Relaxed structures from a DFT study of ClF3 adsorbed on bare NiSi(010), in the setting Pnma, whose b is the shortest axis

They can include metastable forms and reference structures, such as a clean host or a free molecule. Learned potentials proposed many of the starting structures, and made any amorphous part.

A slab (ClF3Ni40Si40), relaxed in r2SCAN+rVV10 with the first 32 atoms held:
84
Lattice="10.1792 0 0 0 11.0949 0 0 0 28" pbc="T T F"
Si 4.181 0.468 5
Si 9.271 0.468 5
Si 1.636 2.305 5
Si 6.726 2.305 5
Ni 5.048 3.819 5
Ni 10.138 3.819 5
Ni 2.503 4.502 5
Ni 7.593 4.502 5
Si 4.181 6.016 5
Si 9.271 6.016 5
Si 1.636 7.853 5
Si 6.726 7.853 5
Ni 5.048 9.367 5
Ni 10.138 9.367 5
Ni 2.503 10.049 5
Ni 7.593 10.049 5
Ni 2.586 1.046 6.674
Ni 7.676 1.046 6.674
Ni 0.041 1.728 6.674
Ni 5.131 1.728 6.674
Si 3.453 3.242 6.674
Si 8.543 3.242 6.674
Si 0.908 5.079 6.674
Si 5.998 5.079 6.674
Ni 2.586 6.593 6.674
Ni 7.676 6.593 6.674
Ni 0.041 7.276 6.674
Ni 5.131 7.276 6.674
Si 3.453 8.79 6.674
Si 8.543 8.79 6.674
Si 0.908 10.627 6.674
Si 5.998 10.627 6.674
Si 4.153 5.831 8.178
Si 9.271 5.841 8.204
Si 1.641 7.987 8.206
Si 6.736 8.052 8.162
Ni 10.117 9.461 8.346
Ni 2.495 10.118 8.342
Si 4.17 0.579 8.42
Si 9.279 0.585 8.44
Si 1.611 2.218 8.427
Si 6.705 2.224 8.415
Ni 5.011 3.719 8.373
Ni 10.114 3.727 8.394
Ni 2.445 4.4 8.359
Ni 7.55 4.395 8.391
Ni 5.021 9.493 8.365
Ni 7.588 10.164 8.353
Ni 5.128 7.281 9.522
Ni 7.651 6.626 9.585
Ni 0.04 7.261 9.627
Ni 2.579 6.573 9.69
Si 5.92 5.162 9.926
Si 3.413 8.698 9.896
Si 8.514 8.715 9.898
Si 0.877 5.142 9.978
Ni 2.589 1.058 10.126
Si 0.953 10.57 10.137
Ni 7.656 1.128 10.189
Si 3.403 3.295 10.208
Si 8.568 3.335 10.239
Si 6.097 10.574 10.156
Ni 0.042 1.692 10.301
Ni 5.1 1.703 10.269
Ni 7.515 4.993 11.492
Si 4.261 6.526 11.473
Ni 5.035 8.921 11.459
Ni 10.105 8.961 11.496
Si 4.16 11.093 11.52
Si 9.242 0.048 11.606
Si 9.318 6.484 11.581
Si 1.718 7.481 11.628
Si 6.831 7.455 11.568
Ni 2.439 9.694 11.582
Ni 7.548 9.684 11.614
Si 6.625 2.77 11.747
Ni 4.918 4.272 11.693
Ni 10.014 4.318 11.678
Ni 2.465 4.915 11.652
Si 1.346 2.616 12.047
F 2.261 1.665 12.964
F 6.992 2.132 13.172
F 0.305 2.991 13.309
Cl 3.601 4.275 13.561

A slab (ClF3Ni40Si40), relaxed in r2SCAN+rVV10 with the first 32 atoms held:
84
Lattice="10.1792 0 0 0 11.0949 0 0 0 28" pbc="T T F"
Si 4.181 0.468 5
Si 9.271 0.468 5
Si 1.636 2.305 5
Si 6.726 2.305 5
Ni 5.048 3.819 5
Ni 10.138 3.819 5
Ni 2.503 4.502 5
Ni 7.593 4.502 5
Si 4.181 6.016 5
Si 9.271 6.016 5
Si 1.636 7.853 5
Si 6.726 7.853 5
Ni 5.048 9.367 5
Ni 10.138 9.367 5
Ni 2.503 10.049 5
Ni 7.593 10.049 5
Ni 2.586 1.046 6.674
Ni 7.676 1.046 6.674
Ni 0.041 1.728 6.674
Ni 5.131 1.728 6.674
Si 3.453 3.242 6.674
Si 8.543 3.242 6.674
Si 0.908 5.079 6.674
Si 5.998 5.079 6.674
Ni 2.586 6.593 6.674
Ni 7.676 6.593 6.674
Ni 0.041 7.276 6.674
Ni 5.131 7.276 6.674
Si 3.453 8.79 6.674
Si 8.543 8.79 6.674
Si 0.908 10.627 6.674
Si 5.998 10.627 6.674
Si 4.156 5.83 8.169
Si 9.274 5.836 8.201
Si 1.642 7.993 8.208
Si 6.733 8.056 8.162
Si 4.164 0.58 8.419
Si 9.265 0.571 8.42
Si 1.627 2.208 8.43
Si 6.705 2.22 8.401
Ni 5.018 3.722 8.362
Ni 10.118 3.72 8.408
Ni 2.457 4.395 8.359
Ni 7.547 4.394 8.383
Ni 5.013 9.5 8.376
Ni 10.116 9.463 8.364
Ni 2.489 10.136 8.361
Ni 7.575 10.161 8.377
Ni 5.128 7.276 9.511
Ni 7.65 6.617 9.574
Ni 0.046 7.247 9.636
Ni 2.596 6.585 9.684
Si 5.923 5.166 9.927
Si 3.423 8.709 9.898
Si 8.512 8.694 9.896
Si 0.916 5.146 9.96
Ni 2.587 1.104 10.227
Ni 7.623 1.099 10.18
Ni 5.112 1.701 10.214
Ni 10.171 1.689 10.248
Si 3.482 3.326 10.209
Si 8.516 3.289 10.206
Si 0.98 10.584 10.16
Si 5.993 10.598 10.198
Si 9.209 0.02 11.546
Ni 7.55 4.971 11.472
Si 4.276 6.554 11.484
Si 6.83 7.451 11.549
Ni 5.013 8.913 11.466
Ni 10.117 8.963 11.47
Ni 10.053 4.158 11.581
Si 9.365 6.401 11.588
Si 1.72 7.471 11.628
Ni 2.45 9.689 11.588
Ni 7.516 9.687 11.573
Si 4.139 0.089 11.735
Si 1.539 2.64 11.711
Si 6.613 2.762 11.748
Ni 4.944 4.303 11.714
Ni 2.486 4.969 11.663
F 4.463 0.647 13.198
F 1.716 1.987 13.161
F 7.019 2.133 13.163
Cl 3.657 4.266 13.564

A slab (ClF3Ni40Si40), relaxed in r2SCAN+rVV10 with the first 32 atoms held:
84
Lattice="10.1792 0 0 0 11.0949 0 0 0 28" pbc="T T F"
Si 4.181 0.468 5
Si 9.271 0.468 5
Si 1.636 2.305 5
Si 6.726 2.305 5
Ni 5.048 3.819 5
Ni 10.138 3.819 5
Ni 2.503 4.502 5
Ni 7.593 4.502 5
Si 4.181 6.016 5
Si 9.271 6.016 5
Si 1.636 7.853 5
Si 6.726 7.853 5
Ni 5.048 9.367 5
Ni 10.138 9.367 5
Ni 2.503 10.049 5
Ni 7.593 10.049 5
Ni 2.586 1.046 6.674
Ni 7.676 1.046 6.674
Ni 0.041 1.728 6.674
Ni 5.131 1.728 6.674
Si 3.453 3.242 6.674
Si 8.543 3.242 6.674
Si 0.908 5.079 6.674
Si 5.998 5.079 6.674
Ni 2.586 6.593 6.674
Ni 7.676 6.593 6.674
Ni 0.041 7.276 6.674
Ni 5.131 7.276 6.674
Si 3.453 8.79 6.674
Si 8.543 8.79 6.674
Si 0.908 10.627 6.674
Si 5.998 10.627 6.674
Si 4.149 5.843 8.196
Si 9.278 5.844 8.196
Si 1.649 7.995 8.205
Si 6.73 8.037 8.179
Ni 10.113 9.451 8.334
Si 4.17 0.575 8.417
Si 9.263 0.559 8.41
Si 1.616 2.22 8.398
Si 6.711 2.217 8.415
Ni 5.02 3.731 8.397
Ni 10.119 3.725 8.363
Ni 2.445 4.396 8.386
Ni 7.573 4.397 8.395
Ni 5.018 9.484 8.367
Ni 2.491 10.129 8.355
Ni 7.574 10.155 8.366
Ni 7.679 6.631 9.61
Ni 0.038 7.262 9.613
Ni 5.121 7.279 9.576
Ni 2.568 6.586 9.688
Si 5.971 5.192 9.903
Si 3.412 8.713 9.917
Si 8.525 8.731 9.905
Si 0.857 5.138 9.995
Ni 2.54 1.079 10.147
Si 0.947 10.527 10.15
Ni 7.654 1.126 10.228
Ni 0.012 1.63 10.228
Ni 5.081 1.709 10.242
Si 6.066 10.577 10.178
Si 3.402 3.335 10.253
Si 8.764 3.414 10.266
Si 6.708 2.825 11.502
Ni 7.568 4.989 11.501
Si 4.298 6.451 11.538
Ni 5.02 8.939 11.489
Ni 10.096 8.924 11.533
Si 4.126 0.022 11.569
Si 9.233 0.019 11.617
Ni 4.976 4.207 11.581
Si 9.298 6.545 11.575
Si 1.729 7.494 11.603
Si 6.798 7.458 11.583
Ni 2.429 9.697 11.615
Ni 7.534 9.675 11.619
Si 1.513 2.652 11.681
Ni 2.446 5.043 11.72
Ni 10.113 4.355 11.841
F 1.872 2.021 13.106
F 0.247 4.302 13.735
Cl 2.227 4.886 14.063
F 3.86 5.338 14.408

A slab (ClF3Ni40Si40), relaxed in rev-vdW-DF2 with the first 32 atoms held:
84
Lattice="10.2708 0 0 0 11.1947 0 0 0 28.252" pbc="T T F"
Si 4.219 0.472 5.045
Si 9.354 0.472 5.045
Si 1.651 2.326 5.045
Si 6.787 2.326 5.045
Ni 5.093 3.853 5.045
Ni 10.229 3.853 5.045
Ni 2.526 4.543 5.045
Ni 7.661 4.543 5.045
Si 4.219 6.07 5.045
Si 9.354 6.07 5.045
Si 1.651 7.924 5.045
Si 6.787 7.924 5.045
Ni 5.093 9.451 5.045
Ni 10.229 9.451 5.045
Ni 2.526 10.139 5.045
Ni 7.661 10.139 5.045
Ni 2.609 1.055 6.734
Ni 7.745 1.055 6.734
Ni 0.041 1.744 6.734
Ni 5.177 1.744 6.734
Si 3.484 3.271 6.734
Si 8.62 3.271 6.734
Si 0.916 5.125 6.734
Si 6.052 5.125 6.734
Ni 2.609 6.652 6.734
Ni 7.745 6.652 6.734
Ni 0.041 7.341 6.734
Ni 5.177 7.341 6.734
Si 3.484 8.869 6.734
Si 8.62 8.869 6.734
Si 0.916 10.723 6.734
Si 6.052 10.723 6.734
Si 4.196 5.865 8.236
Si 9.335 5.865 8.238
Si 1.63 8.128 8.237
Si 6.767 8.128 8.237
Ni 5.068 3.736 8.448
Ni 10.205 3.734 8.447
Ni 2.483 4.403 8.449
Ni 5.05 9.588 8.449
Ni 7.638 10.258 8.447
Si 4.191 0.598 8.507
Si 9.332 0.597 8.505
Si 1.629 2.198 8.511
Si 6.761 2.205 8.502
Ni 7.62 4.406 8.451
Ni 10.188 9.59 8.453
Ni 2.498 10.261 8.453
Ni 2.592 6.683 9.628
Ni 7.73 6.681 9.63
Ni 0.027 7.31 9.633
Ni 5.16 7.311 9.626
Si 0.891 5.21 9.959
Si 6.024 5.215 9.954
Si 3.455 8.779 9.955
Si 8.593 8.778 9.954
Ni 7.725 1.097 10.323
Ni 0.022 1.702 10.332
Ni 5.158 1.704 10.326
Si 3.499 3.312 10.297
Si 8.639 3.31 10.294
Si 0.935 10.685 10.301
Si 6.071 10.684 10.286
Ni 2.59 1.099 10.357
Ni 2.494 5.027 11.549
Ni 7.625 5.014 11.544
Ni 5.061 8.972 11.539
Ni 10.193 8.979 11.545
Si 4.324 6.488 11.647
Si 1.75 7.508 11.648
Ni 5.03 4.248 11.657
Ni 10.158 4.254 11.663
Si 9.45 6.489 11.651
Si 6.887 7.503 11.651
Ni 2.464 9.746 11.663
Ni 7.59 9.741 11.655
Si 4.173 0.043 11.829
Si 9.281 0.051 11.824
Si 6.725 2.743 11.827
Si 1.59 2.759 11.834
F 4.565 0.551 13.313
F 9.58 0.572 13.324
F 7.064 2.205 13.313
Cl 1.952 2.262 13.821

A slab (ClF3Ni40Si40), relaxed in vdW-DF2 with the first 32 atoms held:
84
Lattice="10.5823 0 0 0 11.5342 0 0 0 29.1088" pbc="T T F"
Si 4.347 0.486 5.198
Si 9.638 0.486 5.198
Si 1.701 2.396 5.198
Si 6.992 2.396 5.198
Ni 5.248 3.97 5.198
Ni 10.54 3.97 5.198
Ni 2.602 4.68 5.198
Ni 7.894 4.68 5.198
Si 4.347 6.254 5.198
Si 9.638 6.254 5.198
Si 1.701 8.164 5.198
Si 6.992 8.164 5.198
Ni 5.248 9.738 5.198
Ni 10.54 9.738 5.198
Ni 2.602 10.447 5.198
Ni 7.894 10.447 5.198
Ni 2.688 1.087 6.938
Ni 7.98 1.087 6.938
Ni 0.043 1.796 6.938
Ni 5.334 1.796 6.938
Si 3.59 3.37 6.938
Si 8.881 3.37 6.938
Si 0.944 5.28 6.938
Si 6.236 5.28 6.938
Ni 2.688 6.854 6.938
Ni 7.98 6.854 6.938
Ni 0.043 7.564 6.938
Ni 5.334 7.564 6.938
Si 3.59 9.138 6.938
Si 8.881 9.138 6.938
Si 0.944 11.048 6.938
Si 6.236 11.048 6.938
Si 4.309 6.169 8.583
Si 9.609 6.169 8.585
Si 1.668 8.245 8.587
Si 6.961 8.249 8.582
Si 4.317 0.517 8.685
Si 9.62 0.516 8.686
Si 1.681 2.362 8.698
Si 6.971 2.371 8.681
Ni 5.256 3.949 8.652
Ni 10.55 3.948 8.653
Ni 2.6 4.6 8.691
Ni 7.894 4.601 8.694
Ni 5.245 9.816 8.691
Ni 10.541 9.817 8.695
Ni 2.609 10.47 8.655
Ni 7.904 10.469 8.652
Ni 2.651 6.898 10.22
Ni 7.945 6.893 10.209
Ni 0.008 7.519 10.22
Ni 5.297 7.521 10.203
Si 0.926 5.362 10.302
Si 6.215 5.37 10.293
Si 3.566 9.049 10.297
Si 8.861 9.045 10.295
Si 3.629 3.298 10.45
Si 6.277 11.119 10.444
Ni 7.981 1.144 10.494
Ni 0.046 1.736 10.511
Ni 5.336 1.738 10.492
Si 8.926 3.296 10.45
Si 0.99 11.118 10.455
Ni 2.69 1.149 10.55
Ni 2.582 4.785 11.776
Ni 7.864 4.779 11.778
Ni 5.225 9.626 11.769
Ni 10.509 9.639 11.78
Ni 5.21 4.133 11.88
Ni 10.492 4.136 11.89
Ni 2.564 10.283 11.893
Ni 7.842 10.27 11.88
Si 4.332 6.283 12.009
Si 9.608 6.283 12.017
Si 1.675 8.14 12.018
Si 6.966 8.119 12.017
Si 4.316 0.224 12.118
Si 9.568 0.231 12.116
Si 6.943 2.644 12.118
Si 1.656 2.659 12.16
F 4.644 0.807 13.606
F 9.766 0.823 13.621
F 7.202 2.036 13.608
Cl 1.902 2.127 14.187
